Relaxed point defects in IrPSb (Pbca)

Each is one defect in a periodic cell, named by the atoms that it adds and removes. Nearby atoms may have rearranged, and its site needn't be the most stable one. Unless it was free, the lattice is the bulk crystal's, which may come from another functional.

One interstitial P atom (Ir32P33Sb32, charge +4, atomic moments summing to 0.7 μB), loosely relaxed in r2SCAN+rVV10:
97
Lattice="0 0 -12.3594 11.504 0 -6.1797 0 -12.3486 -6.1797" pbc="T T T"
P 10.694 -11.487 -23.254
Ir 10.307 -9.358 -22.37
Ir 4.554 -12.27 -20.874
P 10.697 -10.131 -20.177
P 4.937 -10.134 -19.989
Ir 10.306 -12.256 -19.261
Ir 6.952 -9.172 -19.282
Ir 10.295 -6.053 -19.301
Sb 7.775 -11.618 -18.597
Sb 9.473 -8.544 -18.602
Sb 7.756 -5.443 -18.61
Sb 9.322 -2.2 -18.417
Ir 4.569 -9.353 -17.796
P 10.693 -11.482 -17.074
P 6.584 -8.408 -17.078
P 10.707 -5.295 -17.062
P 5.013 -5.33 -16.957
P 4.937 -11.485 -16.902
P 0.823 -8.421 -16.929
Ir 10.309 -9.342 -16.192
Ir 6.979 -6.265 -16.189
Ir 10.294 -3.163 -16.167
Sb 2.413 -5.375 -15.658
Sb 7.78 -9.994 -15.51
Sb 9.493 -6.909 -15.517
Sb 7.779 -3.819 -15.487
Sb 9.472 -0.708 -15.472
Sb 2.03 -11.628 -15.383
Sb 3.769 -8.563 -15.379
Sb 3.747 -2.361 -15.37
P 0.051 -5.294 -14.94
Ir 4.552 -12.264 -14.698
Ir 1.216 -9.168 -14.716
Ir 4.636 -6.109 -14.67
P 10.699 -10.132 -13.998
P 6.628 -7.054 -13.979
P 10.695 -3.954 -13.98
P 6.572 -0.86 -13.975
P 4.942 -10.142 -13.802
P 4.965 -3.961 -13.792
P 0.871 -7.163 -13.705
Ir 10.3 -12.262 -13.09
Ir 6.953 -9.179 -13.096
Ir 10.313 -6.103 -13.109
Ir 6.955 -2.996 -13.083
Sb 7.758 -11.61 -12.422
Sb 9.483 -8.549 -12.441
Sb 7.787 -5.444 -12.42
Sb 9.477 -2.352 -12.417
Sb 2.041 -10.015 -12.286
Sb 3.758 -6.91 -12.282
Sb 2.044 -3.808 -12.262
Sb 3.73 -0.723 -12.278
Ir 4.556 -9.357 -11.616
Ir 1.202 -6.258 -11.64
Ir 4.557 -3.173 -11.612
Ir 1.196 -0.093 -11.616
P 6.561 -8.405 -10.905
P 10.668 -5.363 -10.892
P 6.561 -2.207 -10.902
P 4.929 -11.492 -10.721
P 0.827 -8.416 -10.721
P 4.92 -5.301 -10.725
P 0.808 -2.222 -10.72
Ir 6.918 -6.26 -10.02
Ir 10.275 -3.156 -9.969
Ir 6.943 -0.085 -10.007
Sb 9.344 -7.004 -9.369
Sb 7.762 -10.003 -9.333
Sb 7.728 -3.805 -9.333
Sb 9.46 -0.701 -9.327
Sb 2.034 -11.627 -9.209
Sb 3.733 -8.545 -9.205
Sb 2.027 -5.443 -9.199
Sb 3.724 -2.352 -9.203
Ir 1.208 -9.187 -8.53
Ir 4.552 -6.091 -8.531
Ir 1.196 -2.995 -8.535
P 6.552 -7.045 -7.808
P 6.555 -0.863 -7.807
P 0.818 -7.054 -7.651
P 10.507 -3.664 -7.673
P 4.917 -3.95 -7.639
P 0.814 -0.858 -7.63
Ir 6.922 -2.996 -6.907
Sb 2.043 -10.005 -6.123
Sb 3.757 -6.932 -6.142
Sb 2.018 -3.798 -6.149
Sb 3.722 -0.73 -6.106
Ir 1.238 -6.268 -5.477
Ir 4.546 -3.182 -5.427
Ir 1.195 -0.1 -5.429
P 6.544 -2.232 -4.688
P 0.79 -2.225 -4.551
Ir 6.94 -0.09 -3.824
Ir 1.155 -3.059 -2.321
P 0.823 -0.859 -1.44

Ir in place of one Sb atom (Ir33P32Sb31, charge -4), relaxed in r2SCAN+rVV10:
96
Lattice="0 0 -12.3594 11.504 0 -6.1797 0 -12.3486 -6.1797" pbc="T T T"
P 11.154 -11.508 -22.827
Ir 10.308 -9.332 -22.325
Ir 4.559 -12.259 -20.89
P 10.682 -10.102 -20.125
P 4.919 -10.125 -19.987
Ir 10.275 -12.247 -19.253
Ir 6.94 -9.176 -19.283
Ir 10.3 -6.078 -19.282
Sb 7.756 -11.623 -18.605
Sb 9.458 -8.518 -18.589
Sb 7.776 -5.438 -18.618
Sb 2.022 -10.046 -18.447
Ir 4.54 -9.35 -17.786
P 10.685 -11.496 -17.08
P 6.56 -8.415 -17.078
P 10.691 -5.32 -17.083
P 0.819 -8.412 -16.887
P 4.933 -5.317 -16.912
P 4.833 -11.502 -16.841
Ir 10.297 -9.345 -16.192
Ir 6.952 -6.265 -16.2
Ir 10.306 -3.17 -16.206
Ir 1.726 -11.77 -15.48
Sb 7.771 -10.011 -15.511
Sb 9.478 -6.917 -15.511
Sb 7.785 -3.809 -15.529
Sb 9.516 -0.721 -15.508
Sb 3.7 -8.581 -15.367
Sb 2.036 -5.457 -15.396
Sb 3.729 -2.355 -15.39
Ir 1.173 -9.164 -14.664
Ir 4.558 -6.102 -14.704
Ir 4.583 -12.255 -14.646
P 10.694 -10.156 -14
P 6.571 -7.044 -13.992
P 10.702 -3.927 -14.002
P 6.567 -0.851 -13.992
P 4.927 -10.138 -13.799
P 0.808 -7.037 -13.826
P 4.938 -3.95 -13.817
Ir 10.274 -12.297 -13.244
Ir 6.959 -9.174 -13.096
Ir 10.307 -6.092 -13.106
Ir 6.957 -3 -13.116
Sb 7.868 -11.608 -12.415
Sb 9.502 -8.568 -12.411
Sb 7.784 -5.448 -12.439
Sb 9.482 -2.342 -12.44
Sb 2.042 -10.036 -12.342
Sb 3.726 -6.915 -12.287
Sb 2.027 -3.833 -12.322
Sb 3.722 -0.736 -12.293
Ir 1.223 -0.183 -11.797
Ir 4.555 -9.354 -11.605
Ir 1.204 -6.272 -11.624
Ir 4.552 -3.175 -11.62
P 6.574 -8.411 -10.901
P 10.691 -5.328 -10.91
P 6.562 -2.221 -10.911
P 0.822 -2.233 -10.779
P 4.955 -11.505 -10.734
P 0.825 -8.436 -10.742
P 4.929 -5.311 -10.73
Ir 6.945 -6.259 -10.019
Ir 10.295 -3.193 -10.037
Ir 6.948 -0.101 -10.028
Sb 9.456 -0.743 -9.369
Sb 7.8 -10.001 -9.336
Sb 9.468 -6.908 -9.333
Sb 7.769 -3.811 -9.343
Sb 2.027 -11.622 -9.224
Sb 3.719 -8.533 -9.2
Sb 2.019 -5.422 -9.212
Sb 3.692 -2.263 -9.217
Ir 1.199 -2.966 -8.556
Ir 1.202 -9.179 -8.525
Ir 4.545 -6.075 -8.524
P 6.558 -7.032 -7.813
P 10.698 -3.941 -7.824
P 6.576 -0.826 -7.797
P 4.923 -3.911 -7.662
P 0.86 -0.691 -7.73
P 0.819 -7.04 -7.642
Ir 6.958 -2.995 -6.926
Sb 9.487 -2.329 -6.269
Sb 3.726 -6.911 -6.108
Sb 2.022 -3.808 -6.144
Sb 3.715 -0.719 -6.119
Ir 1.206 -6.271 -5.443
Ir 4.554 -3.172 -5.441
Ir 1.196 -0.087 -5.432
P 6.576 -2.215 -4.74
P 0.801 -2.231 -4.579
Ir 6.979 -0.087 -3.843
Ir 1.21 -3.021 -2.397
P 0.786 -0.868 -1.55

Ir in place of one P atom (Ir33P31Sb32, charge -4), loosely relaxed in r2SCAN+rVV10:
96
Lattice="0 0 -12.3594 11.504 0 -6.1797 0 -12.3486 -6.1797" pbc="T T T"
P 10.693 -11.506 -23.269
Ir 10.317 -9.37 -22.396
Ir 4.556 -12.261 -20.881
P 10.714 -10.109 -20.182
P 4.949 -10.11 -20.004
Ir 10.303 -12.251 -19.286
Ir 6.974 -9.171 -19.299
Ir 10.071 -5.968 -19.312
Sb 7.793 -11.604 -18.618
Sb 9.509 -8.467 -18.621
Sb 7.69 -5.405 -18.603
Sb 9.458 -2.336 -18.604
Ir 4.563 -9.363 -17.802
P 10.742 -5.339 -17.166
P 10.7 -11.481 -17.092
P 6.578 -8.404 -17.096
P 4.944 -11.499 -16.919
P 0.837 -8.429 -16.92
P 4.916 -5.322 -16.891
Ir 10.311 -9.347 -16.204
Ir 6.947 -6.271 -16.194
Ir 10.302 -3.178 -16.201
Sb 9.5 -6.884 -15.566
Sb 7.792 -9.985 -15.532
Sb 7.784 -3.829 -15.525
Sb 9.481 -0.746 -15.518
Sb 2.044 -11.654 -15.403
Sb 3.725 -8.531 -15.391
Sb 3.704 -2.362 -15.369
Sb 1.984 -5.502 -15.336
Ir 1.241 -9.278 -14.794
Ir 4.562 -12.265 -14.709
Ir 4.573 -6.085 -14.693
P 10.699 -10.105 -14.002
P 6.58 -7.029 -13.992
P 10.687 -3.942 -14.006
P 6.573 -0.854 -13.991
P 4.945 -10.115 -13.826
Ir 0.791 -6.968 -13.755
P 4.929 -3.954 -13.806
Ir 10.305 -12.251 -13.112
Ir 6.969 -9.169 -13.111
Ir 10.299 -6.077 -13.127
Ir 6.955 -2.997 -13.113
Sb 7.789 -11.607 -12.434
Sb 9.488 -8.515 -12.437
Sb 7.786 -5.443 -12.432
Sb 9.475 -2.349 -12.437
Sb 2.028 -9.97 -12.317
Sb 3.684 -6.929 -12.311
Sb 2.043 -3.854 -12.255
Sb 3.727 -0.746 -12.292
Ir 4.569 -9.363 -11.622
Ir 4.564 -3.179 -11.608
Ir 1.201 -0.111 -11.622
Ir 1.34 -6.221 -11.371
P 6.581 -8.402 -10.91
P 10.701 -5.326 -10.92
P 6.582 -2.241 -10.901
P 4.939 -11.496 -10.733
P 0.832 -8.372 -10.712
P 4.949 -5.341 -10.739
P 0.82 -2.247 -10.717
Ir 6.967 -6.271 -10.024
Ir 10.298 -3.167 -10.031
Ir 6.964 -0.092 -10.029
Sb 7.797 -9.99 -9.347
Sb 9.534 -6.919 -9.329
Sb 7.782 -3.836 -9.329
Sb 9.483 -0.731 -9.346
Sb 2.035 -11.608 -9.209
Sb 3.735 -8.521 -9.215
Sb 3.728 -2.361 -9.203
Sb 2.065 -5.406 -9.101
Ir 1.217 -9.181 -8.517
Ir 4.56 -6.076 -8.518
Ir 1.199 -2.983 -8.491
P 6.568 -7.03 -7.816
P 10.633 -3.92 -7.818
P 6.572 -0.842 -7.814
P 0.825 -7.032 -7.626
P 4.93 -3.942 -7.631
P 0.814 -0.852 -7.632
Ir 6.926 -2.972 -6.923
Sb 2.043 -10.015 -6.125
Sb 3.728 -6.916 -6.1
Sb 2.017 -3.835 -6.091
Sb 3.722 -0.734 -6.114
Ir 1.207 -6.28 -5.441
Ir 4.525 -3.179 -5.424
Ir 1.209 -0.087 -5.434
P 6.555 -2.235 -4.721
P 0.818 -2.233 -4.53
Ir 6.954 -0.091 -3.843
Ir 1.18 -2.995 -2.317
P 0.813 -0.857 -1.461

Ir in place of one P atom (Ir33P31Sb32, charge -1, atomic moments summing to 0.9 μB), relaxed in r2SCAN+rVV10:
96
Lattice="0 0 -12.3594 11.504 0 -6.1797 0 -12.3486 -6.1797" pbc="T T T"
P 10.695 -11.501 -23.259
Ir 10.312 -9.362 -22.371
Ir 4.561 -12.263 -20.882
P 10.692 -10.138 -20.173
P 4.939 -10.119 -19.998
Ir 10.301 -12.266 -19.271
Ir 6.958 -9.178 -19.282
Ir 10.162 -6.003 -19.217
Sb 7.782 -11.619 -18.607
Sb 9.491 -8.517 -18.598
Sb 7.719 -5.424 -18.596
Sb 9.464 -2.343 -18.588
Ir 4.567 -9.35 -17.798
P 10.697 -11.487 -17.079
P 6.586 -8.4 -17.082
P 10.696 -5.314 -17.08
P 4.942 -11.489 -16.911
P 0.823 -8.425 -16.918
P 4.944 -5.316 -16.902
Ir 10.312 -9.349 -16.191
Ir 6.957 -6.265 -16.182
Ir 10.295 -3.167 -16.177
Sb 7.787 -9.987 -15.512
Sb 9.491 -6.898 -15.519
Sb 7.778 -3.818 -15.509
Sb 9.479 -0.733 -15.506
Sb 2.049 -11.676 -15.402
Sb 3.744 -8.548 -15.381
Sb 2.085 -5.384 -15.432
Sb 3.729 -2.35 -15.378
Ir 1.243 -9.301 -14.768
Ir 4.569 -12.272 -14.704
Ir 4.579 -6.088 -14.701
Ir 0.739 -6.953 -14.083
P 10.696 -10.112 -13.989
P 6.58 -7.036 -13.979
P 10.689 -3.948 -13.989
P 6.574 -0.861 -13.985
P 4.947 -10.13 -13.812
P 4.936 -3.955 -13.809
Ir 10.305 -12.256 -13.096
Ir 6.96 -9.177 -13.098
Ir 10.309 -6.088 -13.098
Ir 6.952 -3.003 -13.097
Sb 7.784 -11.617 -12.423
Sb 9.484 -8.526 -12.415
Sb 7.784 -5.45 -12.417
Sb 9.479 -2.36 -12.419
Sb 2.034 -9.984 -12.302
Sb 3.677 -6.916 -12.311
Sb 2.024 -3.829 -12.285
Sb 3.731 -0.734 -12.291
Ir 4.568 -9.35 -11.62
Ir 4.56 -3.174 -11.617
Ir 1.204 -0.1 -11.623
Ir 1.24 -6.231 -11.531
P 6.578 -8.389 -10.904
P 10.697 -5.311 -10.908
P 6.575 -2.229 -10.898
P 4.939 -11.487 -10.728
P 0.822 -8.385 -10.734
P 4.937 -5.337 -10.747
P 0.809 -2.239 -10.726
Ir 6.95 -6.257 -10.013
Ir 10.305 -3.17 -10.006
Ir 6.955 -0.084 -10.013
Sb 7.782 -9.981 -9.336
Sb 9.555 -6.891 -9.293
Sb 7.775 -3.824 -9.327
Sb 9.483 -0.728 -9.333
Sb 2.032 -11.612 -9.213
Sb 3.734 -8.53 -9.213
Sb 2.034 -5.437 -9.189
Sb 3.731 -2.369 -9.205
Ir 1.209 -9.177 -8.531
Ir 4.557 -6.094 -8.525
Ir 1.201 -2.998 -8.521
P 6.577 -7.037 -7.818
P 10.661 -3.92 -7.796
P 6.577 -0.856 -7.806
P 0.818 -7.034 -7.644
P 4.928 -3.956 -7.634
P 0.81 -0.868 -7.627
Ir 6.931 -2.993 -6.917
Sb 2.04 -10.003 -6.128
Sb 3.739 -6.906 -6.113
Sb 2.026 -3.82 -6.122
Sb 3.73 -0.726 -6.109
Ir 1.212 -6.267 -5.457
Ir 4.547 -3.174 -5.431
Ir 1.205 -0.089 -5.439
P 6.568 -2.224 -4.719
P 0.817 -2.227 -4.545
Ir 6.951 -0.083 -3.83
Ir 1.194 -2.972 -2.336
P 0.813 -0.846 -1.46

Sb in place of one Ir atom (Ir31P32Sb33, charge +2), loosely relaxed in r2SCAN+rVV10:
96
Lattice="0 0 -12.3594 11.504 0 -6.1797 0 -12.3486 -6.1797" pbc="T T T"
P 10.672 -11.512 -23.261
Ir 10.275 -9.374 -22.369
Ir 4.557 -12.264 -20.881
P 10.688 -10.132 -20.166
P 4.945 -10.13 -19.997
Ir 10.302 -12.26 -19.281
Ir 6.964 -9.188 -19.282
Ir 10.308 -6.084 -19.29
Sb 7.779 -11.626 -18.601
Sb 9.483 -8.536 -18.613
Sb 7.778 -5.445 -18.604
Sb 9.469 -2.354 -18.603
Ir 4.602 -9.371 -17.785
P 10.682 -11.496 -17.087
P 6.611 -8.417 -17.072
P 10.692 -5.31 -17.094
P 4.943 -11.509 -16.907
P 0.793 -8.609 -16.895
P 4.965 -5.32 -16.901
Ir 10.302 -9.361 -16.203
Ir 6.976 -6.266 -16.177
Ir 10.297 -3.177 -16.19
Sb 9.477 -6.926 -15.565
Sb 7.785 -10.011 -15.504
Sb 7.776 -3.818 -15.508
Sb 9.467 -0.741 -15.507
Sb 2.034 -11.619 -15.392
Sb 3.748 -8.536 -15.383
Sb 3.74 -2.352 -15.38
Sb 2.119 -5.384 -15.179
Ir 4.559 -12.267 -14.703
Ir 1.204 -9.182 -14.71
Ir 4.587 -6.091 -14.684
P 10.684 -10.128 -13.998
P 6.584 -7.06 -13.987
P 10.679 -3.933 -13.991
P 6.569 -0.861 -13.982
P 4.934 -10.136 -13.81
P 0.813 -7.041 -13.805
P 4.945 -3.944 -13.812
Ir 10.297 -12.259 -13.097
Ir 6.946 -9.189 -13.098
Ir 10.268 -6.091 -13.116
Ir 6.948 -2.998 -13.096
Sb 7.772 -11.632 -12.423
Sb 9.456 -8.546 -12.435
Sb 7.735 -5.451 -12.428
Sb 9.464 -2.343 -12.426
Sb 2.039 -10.002 -12.299
Sb 3.737 -6.911 -12.275
Sb 2.024 -3.81 -12.274
Sb 3.725 -0.736 -12.292
Ir 4.558 -9.353 -11.614
Ir 1.199 -6.264 -11.616
Ir 4.553 -3.175 -11.62
Ir 1.196 -0.086 -11.623
P 6.567 -8.404 -10.902
P 10.466 -5.273 -10.923
P 6.567 -2.222 -10.901
P 0.809 -8.414 -10.759
P 4.941 -11.485 -10.722
P 4.933 -5.312 -10.739
P 0.801 -2.209 -10.73
Ir 6.939 -6.267 -10.019
Ir 10.271 -3.164 -10.018
Ir 6.948 -0.093 -10.007
Sb 7.755 -10.005 -9.333
Sb 9.457 -6.926 -9.318
Sb 7.753 -3.813 -9.331
Sb 9.471 -0.729 -9.327
Sb 2.032 -11.623 -9.217
Sb 3.724 -8.535 -9.215
Sb 2.027 -5.418 -9.213
Sb 3.731 -2.352 -9.215
Ir 1.188 -9.176 -8.557
Ir 4.554 -6.085 -8.549
Ir 1.191 -2.975 -8.54
P 0.652 -7.044 -7.855
P 6.579 -7.042 -7.812
P 10.685 -3.928 -7.81
P 6.57 -0.868 -7.806
P 4.939 -3.946 -7.648
P 0.805 -0.835 -7.65
Ir 6.944 -3.003 -6.918
Sb 2.082 -10.015 -6.168
Sb 3.957 -6.958 -6.152
Sb 2.066 -3.621 -6.161
Sb 3.74 -0.707 -6.109
Sb 1.317 -6.211 -5.364
Ir 4.561 -3.175 -5.433
Ir 1.198 -0.079 -5.444
P 6.576 -2.229 -4.721
P 0.796 -2.194 -4.523
Ir 6.944 -0.093 -3.829
Ir 1.201 -2.975 -2.333
P 0.807 -0.846 -1.458

Sb in place of one Ir atom (Ir31P32Sb33, charge +4), relaxed in r2SCAN+rVV10:
96
Lattice="0 0 -12.3594 11.504 0 -6.1797 0 -12.3486 -6.1797" pbc="T T T"
P 10.67 -11.516 -23.26
Ir 10.275 -9.378 -22.365
Ir 4.555 -12.263 -20.884
P 10.684 -10.135 -20.163
P 4.942 -10.133 -19.999
Ir 10.302 -12.258 -19.282
Ir 6.954 -9.189 -19.28
Ir 10.305 -6.091 -19.276
Sb 7.775 -11.628 -18.605
Sb 9.476 -8.547 -18.6
Sb 7.786 -5.441 -18.604
Sb 9.469 -2.355 -18.594
Ir 4.582 -9.367 -17.788
P 10.684 -11.493 -17.093
P 6.606 -8.422 -17.073
P 10.697 -5.307 -17.085
P 4.94 -11.501 -16.905
P 0.795 -8.622 -16.899
P 4.961 -5.288 -16.883
Ir 10.304 -9.366 -16.191
Ir 6.961 -6.264 -16.189
Ir 10.299 -3.181 -16.183
Sb 9.485 -6.923 -15.55
Sb 7.782 -10.012 -15.502
Sb 7.777 -3.812 -15.514
Sb 9.464 -0.741 -15.505
Sb 2.037 -11.621 -15.396
Sb 3.743 -8.546 -15.378
Sb 3.736 -2.344 -15.387
Sb 2.102 -5.389 -15.103
Ir 4.564 -12.262 -14.705
Ir 1.201 -9.188 -14.711
Ir 4.579 -6.093 -14.691
P 10.684 -10.137 -13.993
P 6.582 -7.066 -13.997
P 10.698 -3.926 -13.983
P 6.568 -0.862 -13.989
P 4.94 -10.137 -13.808
P 0.793 -7.073 -13.788
P 4.945 -3.936 -13.816
Ir 10.301 -12.269 -13.097
Ir 6.949 -9.182 -13.101
Ir 10.32 -6.089 -13.068
Ir 6.953 -2.998 -13.102
Sb 7.774 -11.63 -12.422
Sb 9.461 -8.554 -12.424
Sb 7.729 -5.445 -12.428
Sb 9.469 -2.334 -12.43
Sb 2.044 -10.007 -12.305
Sb 3.736 -6.917 -12.269
Sb 2.023 -3.798 -12.272
Sb 3.728 -0.729 -12.295
Ir 4.561 -9.353 -11.618
Ir 1.199 -6.266 -11.618
Ir 4.557 -3.171 -11.623
Ir 1.196 -0.093 -11.625
P 6.568 -8.405 -10.903
P 10.361 -5.246 -10.898
P 6.57 -2.215 -10.909
P 0.814 -8.425 -10.762
P 4.94 -11.483 -10.724
P 4.938 -5.304 -10.744
P 0.793 -2.205 -10.73
Ir 6.938 -6.265 -10.016
Ir 10.294 -3.174 -10.01
Ir 6.947 -0.09 -10.013
Sb 7.752 -10.01 -9.331
Sb 9.441 -6.952 -9.285
Sb 7.743 -3.803 -9.323
Sb 9.465 -0.72 -9.331
Sb 2.034 -11.632 -9.231
Sb 3.731 -8.54 -9.218
Sb 2.056 -5.401 -9.232
Sb 3.738 -2.342 -9.219
Ir 1.189 -9.178 -8.554
Ir 4.561 -6.081 -8.541
Ir 1.199 -2.972 -8.55
P 0.68 -7.063 -7.884
P 6.598 -7.046 -7.815
P 10.674 -3.937 -7.799
P 6.572 -0.863 -7.807
P 4.945 -3.937 -7.65
P 0.805 -0.831 -7.659
Ir 6.947 -2.999 -6.916
Sb 2.078 -10.034 -6.169
Sb 3.998 -6.947 -6.156
Sb 2.073 -3.614 -6.177
Sb 3.742 -0.702 -6.114
Ir 1.197 -0.076 -5.453
Sb 1.289 -6.228 -5.416
Ir 4.562 -3.171 -5.432
P 6.578 -2.218 -4.725
P 0.8 -2.19 -4.55
Ir 6.942 -0.091 -3.833
Ir 1.181 -2.981 -2.364
P 0.809 -0.851 -1.457

Sb in place of one Ir atom (Ir31P32Sb33, charge +3, atomic moments summing to 0.7 μB), loosely relaxed in r2SCAN+rVV10:
96
Lattice="0 0 -12.3594 11.504 0 -6.1797 0 -12.3486 -6.1797" pbc="T T T"
P 10.671 -11.514 -23.26
Ir 10.276 -9.376 -22.367
Ir 4.557 -12.265 -20.882
P 10.687 -10.133 -20.165
P 4.943 -10.133 -19.998
Ir 10.302 -12.257 -19.281
Ir 6.958 -9.189 -19.28
Ir 10.306 -6.088 -19.281
Sb 7.777 -11.627 -18.602
Sb 9.479 -8.542 -18.606
Sb 7.782 -5.442 -18.602
Sb 9.469 -2.354 -18.596
Ir 4.591 -9.369 -17.787
P 10.685 -11.493 -17.09
P 6.608 -8.419 -17.071
P 10.696 -5.31 -17.087
P 4.941 -11.505 -16.906
P 0.794 -8.615 -16.899
P 4.963 -5.301 -16.89
Ir 10.302 -9.362 -16.196
Ir 6.967 -6.264 -16.182
Ir 10.299 -3.179 -16.186
Sb 9.477 -6.923 -15.555
Sb 7.783 -10.01 -15.501
Sb 7.778 -3.814 -15.511
Sb 9.467 -0.741 -15.506
Sb 2.035 -11.619 -15.395
Sb 3.746 -8.543 -15.381
Sb 3.737 -2.349 -15.384
Sb 2.104 -5.389 -15.148
Ir 4.561 -12.264 -14.703
Ir 1.203 -9.184 -14.712
Ir 4.581 -6.093 -14.687
P 10.684 -10.133 -13.996
P 6.583 -7.064 -13.992
P 10.69 -3.928 -13.987
P 6.569 -0.863 -13.985
P 4.937 -10.136 -13.807
P 0.802 -7.057 -13.795
P 4.943 -3.941 -13.814
Ir 10.299 -12.264 -13.098
Ir 6.947 -9.185 -13.098
Ir 10.296 -6.089 -13.09
Ir 6.949 -3 -13.098
Sb 7.773 -11.63 -12.422
Sb 9.459 -8.551 -12.429
Sb 7.73 -5.449 -12.426
Sb 9.467 -2.337 -12.429
Sb 2.04 -10.004 -12.303
Sb 3.737 -6.914 -12.271
Sb 2.022 -3.805 -12.273
Sb 3.726 -0.732 -12.293
Ir 4.559 -9.354 -11.614
Ir 1.2 -6.266 -11.617
Ir 4.555 -3.172 -11.622
Ir 1.195 -0.089 -11.625
P 6.566 -8.405 -10.901
P 10.406 -5.256 -10.913
P 6.568 -2.218 -10.905
P 0.811 -8.42 -10.761
P 4.942 -11.485 -10.722
P 4.935 -5.307 -10.741
P 0.798 -2.207 -10.73
Ir 6.938 -6.266 -10.015
Ir 10.286 -3.171 -10.014
Ir 6.947 -0.091 -10.009
Sb 7.754 -10.008 -9.331
Sb 9.448 -6.94 -9.298
Sb 7.748 -3.807 -9.326
Sb 9.468 -0.724 -9.33
Sb 2.034 -11.629 -9.225
Sb 3.727 -8.539 -9.215
Sb 2.042 -5.409 -9.224
Sb 3.735 -2.346 -9.217
Ir 1.19 -9.182 -8.559
Ir 4.557 -6.084 -8.544
Ir 1.196 -2.972 -8.544
P 0.672 -7.055 -7.875
P 6.589 -7.045 -7.812
P 10.679 -3.933 -7.802
P 6.57 -0.864 -7.805
P 0.805 -0.832 -7.655
P 4.943 -3.941 -7.65
Ir 6.946 -3 -6.918
Sb 2.08 -10.025 -6.17
Sb 3.983 -6.952 -6.152
Sb 2.071 -3.618 -6.172
Sb 3.741 -0.703 -6.111
Sb 1.307 -6.224 -5.406
Ir 4.562 -3.172 -5.434
Ir 1.199 -0.077 -5.449
P 6.578 -2.224 -4.723
P 0.8 -2.193 -4.539
Ir 6.945 -0.093 -3.83
Ir 1.189 -2.979 -2.349
P 0.808 -0.849 -1.457

Sb in place of one Ir atom (Ir31P32Sb33, charge +1, atomic moments summing to 0.7 μB), loosely relaxed in r2SCAN+rVV10:
96
Lattice="0 0 -12.3594 11.504 0 -6.1797 0 -12.3486 -6.1797" pbc="T T T"
P 10.674 -11.505 -23.267
Ir 10.286 -9.365 -22.377
Ir 4.556 -12.259 -20.884
P 10.685 -10.132 -20.168
P 4.947 -10.125 -19.998
Ir 10.297 -12.262 -19.281
Ir 6.968 -9.186 -19.283
Ir 10.314 -6.085 -19.3
Sb 7.779 -11.625 -18.603
Sb 9.484 -8.532 -18.616
Sb 7.784 -5.444 -18.612
Sb 9.471 -2.355 -18.617
Ir 4.608 -9.375 -17.783
P 10.682 -11.496 -17.084
P 6.616 -8.418 -17.07
P 10.677 -5.313 -17.098
P 4.942 -11.513 -16.906
P 0.824 -8.624 -16.876
P 4.974 -5.301 -16.897
Ir 10.3 -9.36 -16.208
Ir 6.966 -6.268 -16.186
Ir 10.29 -3.167 -16.207
Sb 9.456 -6.926 -15.574
Sb 7.787 -10.012 -15.504
Sb 7.77 -3.818 -15.512
Sb 9.468 -0.737 -15.514
Sb 2.027 -11.628 -15.381
Sb 3.749 -8.542 -15.379
Sb 3.737 -2.347 -15.383
Sb 2.128 -5.382 -15.15
Ir 4.554 -12.269 -14.703
Ir 1.206 -9.195 -14.687
Ir 4.576 -6.093 -14.691
P 10.682 -10.119 -13.998
P 6.567 -7.059 -13.993
P 10.637 -3.953 -14.015
P 6.568 -0.854 -13.986
P 4.932 -10.136 -13.809
P 0.812 -7.053 -13.794
P 4.936 -3.944 -13.816
Ir 10.139 -6.081 -13.192
Ir 10.299 -12.258 -13.102
Ir 6.94 -9.194 -13.1
Ir 6.929 -2.992 -13.102
Sb 7.774 -11.629 -12.427
Sb 9.448 -8.524 -12.449
Sb 7.708 -5.442 -12.443
Sb 9.458 -2.357 -12.433
Sb 2.036 -9.998 -12.278
Sb 3.736 -6.909 -12.269
Sb 2.017 -3.812 -12.263
Sb 3.725 -0.737 -12.293
Ir 4.556 -9.351 -11.61
Ir 1.196 -6.264 -11.604
Ir 4.543 -3.176 -11.619
Ir 1.199 -0.088 -11.622
P 10.57 -5.312 -10.992
P 6.572 -8.398 -10.908
P 6.564 -2.226 -10.906
P 4.941 -11.481 -10.722
P 0.809 -8.406 -10.729
P 4.932 -5.311 -10.733
P 0.796 -2.211 -10.725
Ir 6.94 -6.263 -10.02
Ir 10.281 -3.175 -10.032
Ir 6.947 -0.096 -10.01
Sb 9.493 -6.898 -9.358
Sb 7.764 -9.993 -9.337
Sb 7.767 -3.819 -9.344
Sb 9.476 -0.74 -9.335
Sb 2.026 -11.612 -9.212
Sb 3.721 -8.527 -9.207
Sb 2.003 -5.444 -9.173
Sb 3.719 -2.358 -9.213
Ir 1.192 -9.165 -8.527
Ir 4.552 -6.081 -8.544
Ir 1.179 -2.989 -8.532
P 6.589 -7.04 -7.82
P 10.682 -3.934 -7.827
P 6.571 -0.866 -7.81
P 0.651 -7.021 -7.722
P 4.94 -3.941 -7.65
P 0.796 -0.849 -7.643
Ir 6.948 -3.001 -6.928
Sb 2.093 -10.021 -6.163
Sb 2.078 -3.627 -6.154
Sb 3.989 -6.953 -6.142
Sb 3.738 -0.705 -6.109
Ir 4.57 -3.161 -5.436
Ir 1.197 -0.081 -5.44
Sb 1.405 -6.238 -5.314
P 6.582 -2.223 -4.725
P 0.797 -2.199 -4.528
Ir 6.946 -0.084 -3.832
Ir 1.202 -2.978 -2.334
P 0.808 -0.847 -1.459
